Relaxed surfaces of Ca3MgSn3 (C2/m)

Miller indices refer to the conventional cell with roughly a = 11.6 Å, b = 4.8 Å, c = 15.2 Å, beta = 109.7°. A slab's termination, or an adsorbate's site, needn't be the most stable one. Unless it was free, the lattice is the bulk crystal's, which may come from another functional.

A (20-1) slab (12 Ca, 4 Mg and 12 Sn atoms), relaxed in r2SCAN+rVV10:
28
Lattice="4.8139 0 0 2.407 14.2143 0 0 0 24.8811" pbc="T T F"
Sn 4.814 6.506 7.549
Ca 2.407 8.834 7.5
Ca 2.407 13.115 8.071
Ca 4.814 3.347 8.225
Sn 4.814 10.897 8.527
Sn 2.407 1.108 8.556
Mg 2.407 5.838 9
Mg 4.814 8.32 9.827
Sn 4.814 13.122 10.463
Sn 2.407 3.279 10.568
Ca 2.407 10.969 10.993
Ca 4.814 1.077 11.133
Sn 2.407 7.836 11.306
Ca 4.814 5.33 11.408
Ca 4.814 8.657 13.474
Sn 2.407 6.15 13.575
Ca 4.814 12.91 13.748
Ca 2.407 3.018 13.888
Sn 2.407 10.707 14.313
Sn 4.814 0.864 14.418
Mg 4.814 5.666 15.054
Mg 2.407 8.149 15.881
Sn 2.407 12.878 16.325
Sn 4.814 3.09 16.354
Ca 4.814 10.639 16.656
Ca 2.407 0.872 16.81
Sn 4.814 7.48 17.332
Ca 2.407 5.153 17.381

A (113) slab (24 Ca, 8 Mg and 24 Sn atoms), relaxed in r2SCAN+rVV10:
56
Lattice="6.3509 0 0 0.5445 20.9375 0 0 0 25.8894" pbc="T T F"
Sn 1.74 3.826 7.297
Sn 3.226 10.054 7.792
Ca 2.87 6.898 7.857
Sn 5.047 16.185 8.04
Ca 4.747 13.005 8.166
Mg 5.963 2.287 8.26
Ca 6.538 18.972 8.267
Mg 6.174 5.648 8.499
Ca 6.338 9.382 8.628
Ca 2.741 0.875 8.844
Sn 1.596 12.193 8.883
Ca 1.852 15.513 8.864
Sn 3.385 18.44 9.025
Sn 3.909 4.044 9.166
Sn 6.286 0.438 10.417
Sn 1.269 6.935 10.717
Ca 1.151 3.686 10.985
Ca 2.881 9.837 11.07
Sn 3.273 13.107 11.1
Ca 4.804 16.029 11.215
Mg 4.653 19.772 11.293
Mg 4.4 2.429 11.501
Ca 4.433 6.166 11.576
Sn 5.983 9.051 11.874
Ca 6.401 12.317 11.871
Ca 1.627 18.507 11.876
Sn 1.612 15.245 12.181
Sn 2.18 0.81 12.283
Sn 5.191 18.154 13.607
Sn 5.758 3.719 13.709
Ca 5.743 0.457 14.013
Ca 0.969 6.647 14.018
Sn 1.388 9.913 14.016
Ca 2.938 12.798 14.313
Mg 2.97 16.535 14.388
Mg 3.262 20.13 14.597
Ca 2.567 2.935 14.675
Sn 4.097 5.858 14.789
Ca 4.49 9.127 14.82
Ca 6.22 15.278 14.905
Sn 6.102 12.029 15.172
Sn 1.085 18.526 15.472
Sn 3.461 14.92 16.723
Sn 3.986 0.524 16.864
Ca 5.519 3.451 17.025
Sn 5.775 6.771 17.007
Ca 4.63 18.089 17.046
Ca 1.032 9.582 17.262
Mg 1.197 13.316 17.391
Mg 1.408 16.677 17.63
Ca 1.377 20.93 17.622
Ca 2.624 5.959 17.724
Sn 2.323 2.78 17.85
Ca 4.5 12.066 18.032
Sn 4.144 8.91 18.097
Sn 5.631 15.138 18.592

A (11-4) slab (24 Ca, 8 Mg and 24 Sn atoms), relaxed in r2SCAN+rVV10:
56
Lattice="6.3509 0 0 0.4752 21.2462 0 0 0 26.3518" pbc="T T F"
Mg 6.383 5.524 7.768
Sn 2.244 20.723 8.223
Ca 1.563 2.579 8.288
Sn 2.181 9.869 8.321
Sn 4.018 14.529 8.459
Ca 5.609 11.589 8.594
Ca 3.759 17.777 8.6
Ca 3.076 6.635 8.681
Sn 6.295 8.137 8.841
Sn 4.594 3.621 8.905
Ca 4.895 0.297 8.979
Ca 0.82 15.395 9.07
Sn 0.558 18.668 9.241
Mg 2.587 12.344 9.732
Mg 4.126 9.059 10.485
Sn 6.319 2.668 11.125
Ca 6.011 5.915 11.201
Sn 0.411 13.18 11.395
Sn 2.194 17.668 11.479
Ca 1.952 20.954 11.478
Ca 1.041 9.761 11.621
Ca 3.908 14.862 11.653
Ca 3.062 3.637 11.904
Sn 2.763 6.935 11.946
Sn 4.547 11.442 11.915
Ca 5.36 18.687 12.158
Sn 4.549 0.68 12.263
Mg 0.836 15.559 12.887
Mg 2.341 12.313 13.465
Sn 4.504 5.946 14.089
Ca 4.168 9.185 14.194
Ca 5.991 2.989 14.448
Sn 4.981 16.431 14.437
Sn 6.765 20.937 14.406
Ca 5.62 13.01 14.698
Ca 2.137 18.111 14.731
Ca 1.225 6.918 14.874
Sn 0.983 10.204 14.872
Sn 2.766 14.692 14.957
Ca 3.042 0.711 15.151
Sn 2.734 3.958 15.227
Mg 5.402 18.813 15.867
Mg 0.59 15.528 16.62
Sn 2.619 9.204 17.111
Ca 2.357 12.477 17.282
Sn 4.458 3.005 17.447
Ca 4.158 6.329 17.372
Sn 3.234 19.735 17.511
Ca 6.452 21.237 17.671
Ca 5.769 10.095 17.752
Ca 3.919 16.283 17.758
Sn 5.511 13.344 17.892
Sn 0.996 18.003 18.031
Ca 1.139 4.047 18.064
Sn 0.934 7.149 18.128
Mg 2.67 1.102 18.583

A (310) slab (24 Ca, 8 Mg and 24 Sn atoms), relaxed in r2SCAN+rVV10:
56
Lattice="9.3103 0 0 -3.3622 14.7922 0 0 0 26.1909" pbc="T T F"
Sn 3.047 1.921 7.683
Ca -2.413 14.424 8.117
Ca 6.229 1.692 8.205
Sn 2.431 6.686 8.151
Mg 5.224 7.137 8.179
Ca -0.595 7.393 8.519
Sn 0.764 14.159 8.505
Ca 0.637 3.791 8.767
Sn 6.842 4.787 8.752
Mg 3.981 4.318 9.054
Sn 5.36 11.836 9.167
Ca 3.16 9.448 9.647
Ca -0.675 11.643 9.774
Sn 6.492 9.219 9.883
Sn 8.701 1.237 10.477
Ca 3.058 13.596 10.752
Mg 1.763 6.381 10.925
Ca 2.837 0.975 10.977
Sn -1.079 5.67 11.208
Sn -2.838 13.486 11.35
Ca 5.089 6.658 11.469
Ca 6.245 3.017 11.794
Sn 3.145 3.974 11.905
Sn 1.559 10.98 12.074
Mg 0.365 3.363 12.231
Ca -0.674 8.627 12.399
Ca 5.032 10.787 12.461
Sn 2.694 8.42 12.848
Sn 5.05 0.432 13.343
Ca -0.65 12.857 13.73
Ca 8.419 0.225 13.792
Mg 7.379 5.489 13.96
Sn 2.823 12.664 14.117
Sn 4.599 4.878 14.286
Ca 1.499 5.835 14.397
Ca 2.655 2.194 14.722
Sn -2.09 10.158 14.841
Sn -0.488 3.181 14.983
Ca 4.907 7.877 15.214
Mg 5.981 2.471 15.266
Ca 1.324 10.048 15.439
Sn -0.957 7.615 15.713
Sn -2.11 14.425 16.307
Ca 5.057 12.001 16.417
Ca 1.222 14.196 16.544
Sn -0.978 11.808 17.024
Mg 3.763 4.534 17.137
Sn 0.902 4.065 17.439
Ca 7.107 5.061 17.424
Ca 8.339 1.458 17.672
Sn 3.618 9.485 17.686
Mg 2.52 1.714 18.012
Sn 5.313 2.165 18.04
Ca 1.516 7.159 17.986
Ca 6.795 9.22 18.074
Sn 4.697 6.931 18.508

A (31-3) slab (24 Ca, 8 Mg and 24 Sn atoms), relaxed in r2SCAN+rVV10:
56
Lattice="9.3103 0 0 4.0577 15.0532 0 0 0 26.7474" pbc="T T F"
Mg 5.168 9.182 7.846
Ca 12.384 11.766 7.821
Ca 8.604 9.659 7.938
Sn 2.35 8.649 8.052
Sn 6.267 11.899 8.12
Sn 10.895 14.436 8.861
Ca 4.687 1.726 9.163
Ca 4.87 14.493 9.461
Sn 7.905 1.913 9.579
Sn 6.863 7.508 9.579
Sn 3.208 4.406 10.141
Ca 9.955 6.553 10.051
Mg 4.003 7.216 10.088
Ca 8.574 12.705 10.326
Mg 11.044 9.972 10.518
Ca 6.504 4.524 10.622
Ca 5.069 10.543 10.837
Sn 11.962 12.731 11.034
Sn 8.221 9.589 11.133
Sn 3.112 0.26 11.66
Ca 0.855 2.696 11.758
Ca 6.527 0.352 12.173
Sn 4.301 2.787 12.346
Sn 3.148 8.517 12.639
Sn 8.744 5.453 12.963
Ca 6.274 7.636 13.021
Mg 9.693 8.161 13.241
Ca 2.84 5.442 13.348
Ca 4.904 13.636 13.4
Mg 7.361 10.918 13.507
Ca 10.78 11.443 13.727
Sn 8.31 13.626 13.784
Sn 4.596 10.561 14.108
Sn 8.695 1.239 14.402
Ca 6.469 3.673 14.575
Ca 2.832 1.33 14.99
Sn 9.884 3.766 15.087
Sn 8.833 9.49 15.614
Sn 5.093 6.348 15.714
Ca 2.675 8.536 15.91
Ca 10.55 14.555 16.126
Mg 6.01 9.107 16.229
Ca 8.481 6.374 16.422
Sn 4.537 14.673 16.606
Mg 3.741 11.863 16.659
Ca 7.099 12.525 16.696
Sn 5.091 2.113 17.169
Sn 10.191 11.571 17.168
Ca 2.874 4.586 17.286
Ca 8.31 2.3 17.585
Sn 6.159 4.642 17.886
Sn 10.788 7.18 18.628
Sn 5.394 10.43 18.696
Ca 8.45 9.42 18.809
Ca 4.67 7.313 18.926
Mg 11.886 9.896 18.902

A (001) slab (6 Ca, 2 Mg and 6 Sn atoms), relaxed in r2SCAN+rVV10:
14
Lattice="4.8139 0 0 2.407 5.8771 0 0 0 27.0859" pbc="T T F"
Sn 2.407 0.947 7.358
Ca 2.407 4.411 7.522
Ca 4.814 1.709 9.499
Sn 4.814 5.105 9.72
Ca 2.407 4.121 11.753
Mg 2.407 0.597 12.25
Sn 4.814 2.023 12.743
Sn 4.814 4.405 14.342
Mg 2.407 5.831 14.836
Ca 2.407 2.307 15.333
Sn 4.814 1.323 17.366
Ca 4.814 4.719 17.587
Ca 2.407 2.017 19.564
Sn 2.407 5.481 19.728

A (11-5) slab (24 Ca, 8 Mg and 24 Sn atoms), relaxed in r2SCAN+rVV10:
56
Lattice="6.3509 0 0 -1.3492 24.7391 0 0 0 25.3042" pbc="T T F"
Ca 2.955 6.471 7.801
Sn 3.168 3.246 7.917
Sn -0.234 7.478 8.217
Sn -0.061 23.355 8.344
Ca 4.72 0.344 8.389
Ca -0.05 4.26 8.371
Mg 4.106 18.993 8.359
Ca 0.822 20.203 9.15
Sn 4.051 21.706 9.076
Ca -0.7 16.114 9.188
Mg 1.686 1.259 9.413
Sn -0.499 13.035 9.462
Sn 2.327 17.215 9.651
Ca 0.96 10.107 9.92
Ca 2.634 13.92 10.112
Sn 1.343 6.816 10.57
Mg 1.894 22.842 10.586
Sn 4.159 11.086 10.659
Sn 5.879 2.328 10.959
Ca 3.025 4.01 11.054
Ca 4.505 7.826 11.065
Sn 3.642 0.661 11.644
Ca -1.2 23.671 11.603
Ca 3.817 19.834 11.759
Sn 4.061 16.579 11.968
Mg -0.028 4.852 12.187
Sn 0.597 20.936 12.359
Ca 0.82 17.614 12.626
Ca 5.604 13.627 12.678
Sn -0.524 10.305 12.945
Mg 1.45 1.65 13.117
Sn 2.363 14.662 13.337
Ca 2.606 11.408 13.546
Sn 4.131 5.841 13.66
Ca 1.273 7.571 13.701
Ca 1.919 23.416 14.239
Ca 4.748 2.492 14.251
Sn 1.894 4.174 14.345
Sn 2.265 20.155 14.646
Mg 4.53 8.399 14.718
Sn -1.27 24.426 14.734
Ca 3.79 17.322 15.192
Ca -0.887 21.134 15.384
Sn 4.097 14.027 15.653
Sn 0.572 18.206 15.843
Mg -0.263 5.243 15.891
Ca 0.773 15.128 16.116
Sn 2.373 9.536 16.229
Ca 5.602 11.038 16.155
Ca 1.472 2.242 16.934
Ca 3.053 6.158 16.915
Mg 2.318 12.248 16.946
Sn 0.134 7.887 16.96
Sn 0.307 23.763 17.087
Sn 4.605 3.256 17.387
Ca 4.818 0.032 17.503

A (31-4) slab (24 Ca, 8 Mg and 24 Sn atoms), relaxed in r2SCAN+rVV10:
56
Lattice="9.3103 0 0 0.3242 16.3136 0 0 0 24.6712" pbc="T T F"
Ca 3.205 11.653 7.713
Sn 1.153 6.3 7.761
Sn 6.374 11.74 8.033
Ca 8.461 0.476 8.228
Mg 5.379 9.062 8.156
Ca 8.73 9.354 8.237
Sn 1.645 14.417 8.268
Ca 4.222 5.462 8.48
Mg 7.823 5.931 8.489
Sn 2.605 8.632 8.531
Sn 2.365 0.736 8.604
Sn 6.829 3.244 8.688
Ca 4.934 14.589 8.868
Ca 0.933 3.475 9.204
Ca 8.644 12.948 10.064
Sn 6.729 7.777 10.399
Ca 4.558 1.881 10.656
Sn 2.731 13.076 10.697
Mg 1.824 10.309 10.781
Sn 7.181 15.771 10.913
Ca 5.206 10.945 10.999
Ca 0.608 6.974 11.084
Mg 3.947 7.648 11.071
Sn 8.016 2.091 11.162
Sn 3.09 4.854 11.41
Sn 8.358 9.986 11.437
Ca 1.325 15.948 11.39
Ca 6.519 4.867 11.742
Ca 4.959 14.436 12.929
Sn 3.12 9.317 13.234
Ca 0.842 3.355 13.281
Sn 8.387 14.449 13.261
Sn 3.137 0.899 13.51
Mg 7.531 11.655 13.6
Ca 1.559 12.329 13.587
Ca 6.272 8.358 13.672
Sn 4.296 3.532 13.758
Mg 0.343 8.994 13.89
Ca 6.595 1.108 14.015
Sn 8.747 6.227 13.974
Sn 4.749 11.526 14.272
Ca 2.834 6.355 14.607
Ca 1.234 15.828 15.467
Ca 6.544 4.714 15.803
Sn 4.648 16.059 15.983
Sn 8.788 2.253 16.067
Sn 8.872 10.671 16.14
Mg 3.655 13.372 16.182
Ca 7.256 13.841 16.191
Ca 2.692 2.514 16.443
Sn 0.522 4.886 16.404
Ca 2.747 9.949 16.434
Mg 6.099 10.241 16.515
Sn 5.104 7.563 16.638
Sn 1.014 13.003 16.91
Ca 8.272 7.65 16.958

A (201) slab (18 Ca, 6 Mg and 18 Sn atoms), relaxed in r2SCAN+rVV10:
42
Lattice="4.8139 0 0 2.407 18.0903 0 0 0 30.6488" pbc="T T F"
Ca 2.407 12.467 7.928
Ca 2.407 16.181 8.74
Sn 4.814 14.084 9.274
Sn 4.814 11.073 9.424
Sn 4.814 18.069 9.529
Mg 2.407 2.698 10.019
Ca 2.407 9.174 10.48
Mg 4.814 0.61 11.027
Sn 4.814 3.608 11.283
Ca 2.407 12.812 11.376
Ca 4.814 16.135 12.046
Ca 2.407 5.596 12.35
Sn 4.814 7.839 12.275
Sn 4.814 10.75 12.316
Ca 2.407 1.729 13.213
Sn 2.407 14.823 13.904
Sn 2.407 17.743 13.912
Ca 2.407 9.392 14.117
Sn 4.814 3.828 14.175
Mg 4.814 6.675 14.916
Ca 4.814 12.709 14.879
Mg 2.407 4.353 15.733
Ca 4.814 16.409 15.769
Ca 4.814 1.635 16.532
Sn 2.407 7.199 16.473
Sn 2.407 11.375 16.736
Sn 2.407 14.294 16.745
Ca 4.814 9.298 17.436
Sn 2.407 0.277 18.332
Ca 4.814 5.432 18.299
Sn 2.407 3.188 18.374
Ca 4.814 12.983 18.603
Ca 2.407 16.305 19.273
Sn 2.407 7.419 19.366
Mg 2.407 10.417 19.622
Ca 4.814 1.853 20.169
Mg 4.814 8.329 20.63
Sn 4.814 11.048 21.12
Sn 4.814 18.045 21.224
Sn 4.814 15.033 21.375
Ca 2.407 12.937 21.909
Ca 2.407 16.651 22.721

A (201) slab (30 Ca, 10 Mg and 30 Sn atoms), relaxed in r2SCAN+rVV10:
70
Lattice="4.8139 0 0 2.407 18.0903 0 0 0 39.8778" pbc="T T F"
Ca 2.407 12.55 7.916
Ca 2.407 16.235 8.775
Sn 4.814 14.147 9.285
Sn 4.814 11.141 9.396
Sn 2.407 0.006 9.594
Mg 2.407 2.718 10.098
Ca 2.407 9.226 10.393
Mg 4.814 0.63 11.087
Sn 4.814 3.607 11.38
Ca 2.407 12.859 11.37
Sn 4.814 7.857 12.137
Ca 4.814 16.157 12.098
Ca 2.407 5.615 12.336
Sn 4.814 10.788 12.288
Ca 2.407 1.728 13.261
Sn 2.407 14.856 13.931
Ca 2.407 9.44 13.994
Sn 2.407 17.771 13.999
Sn 4.814 3.77 14.287
Mg 4.814 6.669 14.749
Ca 4.814 12.772 14.854
Mg 2.407 4.306 15.759
Ca 4.814 16.458 15.856
Sn 2.407 7.206 16.226
Ca 4.814 1.612 16.679
Sn 2.407 11.415 16.7
Sn 2.407 14.36 16.791
Ca 4.814 9.254 17.231
Ca 4.814 5.409 17.981
Sn 2.407 0.336 18.502
Sn 2.407 3.274 18.531
Ca 4.814 13.093 18.555
Sn 2.407 7.431 19.072
Mg 2.407 10.362 19.39
Ca 2.407 16.362 19.443
Ca 4.814 1.945 20.435
Mg 4.814 7.945 20.488
Sn 4.814 10.876 20.806
Ca 2.407 5.214 21.323
Sn 4.814 15.032 21.347
Sn 4.814 17.97 21.376
Ca 2.407 12.898 21.897
Ca 2.407 9.053 22.647
Sn 4.814 3.947 23.087
Sn 4.814 6.892 23.178
Ca 2.407 16.695 23.199
Sn 4.814 11.101 23.651
Ca 2.407 1.849 24.022
Mg 4.814 14.001 24.119
Ca 2.407 5.535 25.023
Mg 2.407 11.638 25.129
Sn 2.407 14.537 25.591
Sn 4.814 0.536 25.879
Sn 4.814 3.451 25.946
Ca 4.814 8.867 25.883
Ca 4.814 16.579 26.617
Ca 4.814 12.692 27.542
Sn 2.407 7.519 27.59
Sn 2.407 10.45 27.74
Ca 2.407 2.15 27.779
Ca 4.814 5.448 28.507
Sn 2.407 14.7 28.498
Mg 2.407 17.677 28.791
Ca 4.814 9.081 29.485
Mg 4.814 15.589 29.779
Sn 2.407 0.211 30.284
Sn 2.407 7.166 30.482
Sn 2.407 4.16 30.592
Ca 4.814 2.072 31.103
Ca 4.814 5.757 31.962

A (11-2) slab (18 Ca, 6 Mg and 18 Sn atoms), relaxed in r2SCAN+rVV10:
42
Lattice="6.3509 0 0 -2.2268 15.787 0 0 0 27.5401" pbc="T T F"
Sn 0.926 10.614 7.937
Mg 0.065 7.935 8.144
Ca 4.174 10.826 8.527
Ca 4.722 4.852 8.94
Ca 0.942 13.47 8.968
Sn 1.686 5.897 9.395
Sn 1.647 0.404 9.71
Sn 3.935 7.783 9.731
Sn 4.114 13.857 9.945
Ca 4.833 0.781 10.774
Ca 1.275 9.392 10.812
Ca 1.498 3.19 11.017
Mg -0.351 6.352 11.399
Sn -0.573 12.025 11.527
Sn 4.612 3.836 11.993
Mg 4.469 9.474 12.028
Ca 2.597 12.693 12.583
Ca 2.879 6.497 12.777
Ca -0.773 15.075 12.807
Sn -0.033 2.108 13.638
Sn 0.021 7.963 13.678
Sn 2.278 9.768 13.862
Sn 2.333 15.623 13.903
Ca 3.072 2.657 14.733
Ca -0.579 11.235 14.763
Ca -0.298 5.038 14.957
Mg 4.182 8.258 15.512
Sn 4.039 13.896 15.547
Sn 2.872 5.707 16.014
Mg 2.651 11.379 16.141
Ca 0.802 14.542 16.523
Ca 1.025 8.339 16.728
Ca 6.044 1.164 16.766
Sn 4.536 3.875 17.596
Sn 2.879 1.541 17.83
Sn 4.716 9.948 17.809
Sn 0.614 11.834 18.145
Ca 1.358 4.261 18.572
Ca 3.928 12.88 18.6
Ca 4.476 6.906 19.013
Mg 2.235 9.797 19.396
Sn 1.373 7.118 19.603

A (31-1) slab (24 Ca, 8 Mg and 24 Sn atoms), relaxed in r2SCAN+rVV10:
56
Lattice="9.3103 0 0 2.2146 14.2456 0 0 0 25.9026" pbc="T T F"
Mg 8.97 8.336 7.625
Sn 9.091 13.093 7.603
Sn 6.176 7.885 7.663
Ca 3.158 8.692 7.929
Sn 6.897 3.219 8.065
Ca 2.929 12.969 8.344
Ca 0.775 3.103 8.532
Sn 1.306 6.195 8.65
Ca 6.912 10.87 8.585
Ca 4.422 5.18 8.833
Ca 4.73 0.954 8.881
Sn 10.19 10.698 8.952
Mg 7.753 5.762 9.071
Sn 7.995 0.857 9.383
Mg 5.529 8.141 10.458
Sn 5.278 12.853 10.566
Sn 3.11 3.018 10.931
Sn 2.693 7.513 10.89
Ca 8.847 8.509 10.956
Ca 8.779 12.754 11.136
Ca 6.564 2.879 11.418
Ca 3.049 10.636 11.516
Ca 0.851 0.753 11.838
Ca 9.996 5.009 11.922
Sn 6.904 5.96 11.883
Sn 6.474 10.52 11.936
Sn 4.28 0.67 12.229
Mg 4.117 5.428 12.299
Mg 1.784 7.886 13.604
Sn 10.932 12.644 13.674
Sn 8.737 2.794 13.967
Sn 8.307 7.354 14.019
Ca 5.216 8.305 13.98
Ca 5.05 12.561 14.065
Ca 2.851 2.677 14.386
Ca 8.647 10.435 14.485
Ca 6.432 0.559 14.767
Ca 6.364 4.805 14.946
Sn 3.208 5.801 15.012
Sn 2.791 10.296 14.972
Sn 0.623 0.46 15.336
Mg 9.682 5.173 15.445
Sn 7.216 12.457 16.519
Mg 7.458 7.552 16.832
Sn 5.022 2.616 16.951
Ca 10.481 12.36 17.022
Ca 1.479 8.133 17.069
Ca 8.299 2.443 17.318
Sn 4.595 7.119 17.253
Ca 5.126 10.211 17.371
Ca 2.972 0.345 17.559
Sn 8.314 10.095 17.838
Ca 2.743 4.621 17.974
Sn 9.035 5.429 18.239
Sn 6.12 0.22 18.3
Mg 6.241 4.978 18.277

A (312) slab (30 Ca, 10 Mg and 30 Sn atoms), relaxed in r2SCAN+rVV10:
70
Lattice="9.3103 0 0 4.105 17.4916 0 0 0 25.8465" pbc="T T F"
Ca 7.896 5.061 7.536
Sn 9.861 7.825 7.533
Sn 4.935 6.127 7.707
Mg 3.31 8.485 7.829
Ca 5.162 12.099 7.765
Mg 2.159 5.546 7.939
Ca 8.872 17.164 7.933
Sn 8.287 11.618 7.962
Sn 6.941 1.985 8.171
Ca 6.889 8.745 8.238
Sn 7.302 14.368 8.162
Sn 12.045 16.707 8.196
Ca 0.77 1.492 8.636
Ca 10.503 13.949 8.571
Ca 4.418 3.394 9.677
Ca 10.434 10.193 9.89
Mg 9.217 6.828 10.185
Sn 4.522 9.926 10.163
Ca 4.986 15.531 10.187
Sn 1.238 4.167 10.303
Sn 6.371 6.118 10.304
Mg 7.758 3.502 10.514
Sn 3.437 12.62 10.451
Sn 3.184 0.453 10.668
Sn 8.41 15.24 10.728
Ca 3.243 6.975 10.847
Ca 6.905 12.303 10.89
Ca 6.647 0.011 11.03
Ca 6.792 8.526 12.358
Ca 0.753 1.604 12.556
Sn 10.136 8.175 12.659
Ca 10.595 13.824 12.712
Sn 2.696 4.388 12.805
Mg 5.488 4.978 12.821
Sn 9.077 10.881 12.866
Mg 4.146 1.872 13.026
Sn 6.939 2.462 13.041
Sn 4.662 13.461 12.98
Ca 3.144 10.519 13.134
Sn 12.914 16.167 13.187
Ca 8.882 5.247 13.291
Ca 6.948 15.816 13.489
Ca 2.987 6.84 14.816
Ca 6.835 12.039 14.957
Ca 10.496 17.367 14.999
Sn 5.33 9.103 15.119
Sn 6.451 6.398 15.179
Mg 1.876 3.349 15.333
Sn 10.302 11.722 15.395
Sn 3.264 0.733 15.543
Sn 8.397 2.683 15.543
Mg 0.417 0.023 15.662
Ca 8.753 8.811 15.66
Sn 9.217 14.417 15.683
Ca 12.616 14.149 15.956
Ca 5.216 3.457 16.169
Ca 8.864 5.359 17.211
Ca 3.237 10.393 17.276
Ca 6.85 15.597 17.608
Sn 2.694 4.866 17.675
Sn 11.005 7.635 17.65
Sn 6.438 9.974 17.685
Mg 7.475 1.305 17.908
Ca 4.867 7.178 17.913
Sn 5.453 12.724 17.885
Mg 10.43 15.857 18.017
Sn 4.7 0.723 18.139
Ca 8.578 12.243 18.081
Ca 1.739 1.79 18.31
Sn 3.878 16.517 18.314

A (023) slab (30 Ca, 10 Mg and 30 Sn atoms), relaxed in r2SCAN+rVV10:
70
Lattice="11.7543 0 0 0.551 15.9338 0 0 0 27.1923" pbc="T T F"
Ca 10.396 13.509 8
Sn 7.243 13.789 8.488
Mg 6.038 11.141 8.693
Ca 1.991 11.176 8.706
Sn 10.405 10.343 8.797
Sn 10.816 0.503 8.946
Ca 7.593 0.721 8.862
Sn 7.841 9.007 9.422
Ca 4.505 14.401 9.657
Mg 0.453 8.319 9.766
Sn 1.32 14.189 9.758
Sn 6.671 3.507 10.013
Ca 4.386 8.342 9.962
Ca 10.121 3.337 10.101
Sn 4.855 1.391 10.83
Ca 8.327 12.082 10.803
Ca 1.514 1.247 10.938
Mg 11.655 11.879 10.917
Ca 7.616 6.256 11.017
Sn 4.33 11.422 11.042
Sn 10.846 6.287 11.216
Sn 7.212 15.114 11.609
Sn 1.973 9.935 11.753
Mg 6.534 9.581 11.949
Ca 10.625 15.335 11.858
Sn 0.953 4.226 12.042
Ca 4.275 4.309 12.037
Ca 10.044 9.198 12.255
Ca 2.288 13.351 12.831
Ca 7.442 2.249 12.926
Mg 5.757 12.973 12.946
Sn 4.991 7.353 13.035
Sn 10.795 2.348 13.166
Ca 1.637 7.151 13.255
Sn 10.333 12.463 13.294
Ca 4.241 0.484 13.938
Sn 7.849 11.106 13.898
Sn 6.836 5.287 14.027
Sn 0.886 0.282 14.157
Mg 0.671 10.596 14.246
Ca 10.189 5.387 14.266
Ca 4.14 10.218 14.361
Ca 8.139 14.371 14.937
Ca 1.602 3.326 15.155
Sn 4.924 3.409 15.15
Mg 11.649 13.988 15.243
Ca 7.557 8.234 15.334
Sn 4.455 13.634 15.439
Sn 10.971 8.456 15.583
Sn 6.786 1.348 15.977
Ca 10.015 1.38 16.175
Sn 2.098 12.148 16.15
Ca 4.364 6.389 16.254
Mg 6.528 11.691 16.276
Sn 1.022 6.244 16.362
Ca 9.855 11.487 16.389
Ca 7.51 4.299 17.091
Sn 10.961 4.128 17.179
Ca 2.042 15.227 17.23
Sn 5.108 9.38 17.434
Mg 5.975 15.251 17.426
Ca 1.923 9.168 17.535
Sn 10.341 14.562 17.771
Sn 6.816 7.132 18.246
Ca 10.039 6.914 18.331
Sn 7.777 13.226 18.395
Ca 4.437 12.393 18.486
Mg 12.144 12.429 18.5
Sn 10.939 9.781 18.704
Ca 7.786 10.06 19.193

A (110) slab (18 Ca, 6 Mg and 18 Sn atoms), relaxed in r2SCAN+rVV10:
42
Lattice="6.3509 0 0 1.4221 14.3464 0 0 0 28.0913" pbc="T T F"
Ca 4.689 5.485 7.812
Ca 2.822 12.965 8.259
Ca 1.487 2.964 8.746
Sn 1.666 6.068 8.691
Mg 6.371 8.383 8.693
Sn 5.971 12.962 9.009
Sn 4.629 2.982 9.714
Sn 1.344 10.66 9.671
Sn 3.932 7.527 10.075
Sn 6.29 0.627 10.206
Mg 5.997 5.42 10.677
Ca 4.482 10.616 10.789
Ca 3.084 0.522 11.384
Ca 2.885 4.784 11.868
Ca 1.261 8.348 11.851
Ca 7.378 12.508 12.32
Ca 6.016 2.407 12.867
Mg 4.482 7.684 12.952
Sn 6.392 5.515 13.474
Sn 4.13 12.394 13.51
Sn 5.836 10.06 13.984
Sn 2.814 2.406 14.108
Sn 4.52 0.072 14.581
Sn 2.259 6.951 14.617
Mg 4.169 4.782 15.139
Ca 2.634 10.059 15.224
Ca 2.695 14.305 15.771
Ca 1.038 4.118 16.24
Ca 5.765 7.682 16.223
Ca 5.566 11.944 16.708
Ca 4.168 1.85 17.302
Mg 2.653 7.046 17.414
Sn 2.36 11.839 17.885
Sn 4.718 4.938 18.016
Sn 0.956 1.806 18.42
Sn 4.022 9.484 18.378
Sn 4.101 13.851 19.083
Ca 7.163 9.502 19.345
Mg 2.279 4.083 19.398
Sn 0.634 6.398 19.401
Ca 7.251 13.847 19.832
Ca 3.962 6.98 20.28

A (111) slab (18 Ca, 6 Mg and 18 Sn atoms), relaxed in r2SCAN+rVV10 with the first 17 atoms held:
42
Lattice="6.3509 0 0 -3.1044 15.6092 0 0 0 27.7835" pbc="T T F"
Ca 2.871 3.292 11.564
Ca 6.005 0.76 11.82
Ca 4.47 9.307 12.166
Ca 1.253 6.775 12.423
Sn 1.433 13.654 12.78
Sn 2.775 0.387 13.055
Sn 0.052 3.557 13.274
Mg 4.497 5.791 13.434
Ca -1.845 13.174 13.945
Ca 1.04 10.655 14.095
Mg 4.154 2.428 14.606
Sn 2.248 4.662 14.766
Sn -0.475 7.832 14.985
Sn 4.114 10.175 15.26
Ca 1.047 1.444 15.617
Ca 1.076 14.521 15.874
Ca 2.645 7.46 16.22
Ca 4.676 5.127 7.802
Ca 1.456 2.37 8.087
Ca 2.883 8.435 8.454
Sn 3.178 15.317 8.808
Sn 4.64 2.154 8.95
Sn 1.667 5.525 8.876
Mg -0.244 7.78 9.282
Ca -0.037 15.012 9.868
Ca 2.881 12.504 10.174
Mg -0.362 4.25 10.554
Sn 3.964 6.384 10.704
Sn 1.351 9.674 10.917
Sn -0.356 12.019 11.141
Ca -0.557 4.863 16.51
Sn -0.456 11.847 16.834
Sn -2.194 14.171 17.072
Sn 4.653 1.705 17.38
Mg 2.706 3.908 17.608
Ca 2.668 11.438 17.904
Ca -0.747 8.873 18.158
Mg 2.229 0.627 18.596
Sn 0.414 2.811 18.951
Sn 4.029 6.15 18.985
Sn 2.421 8.558 19.185
Ca 0.874 5.821 19.914
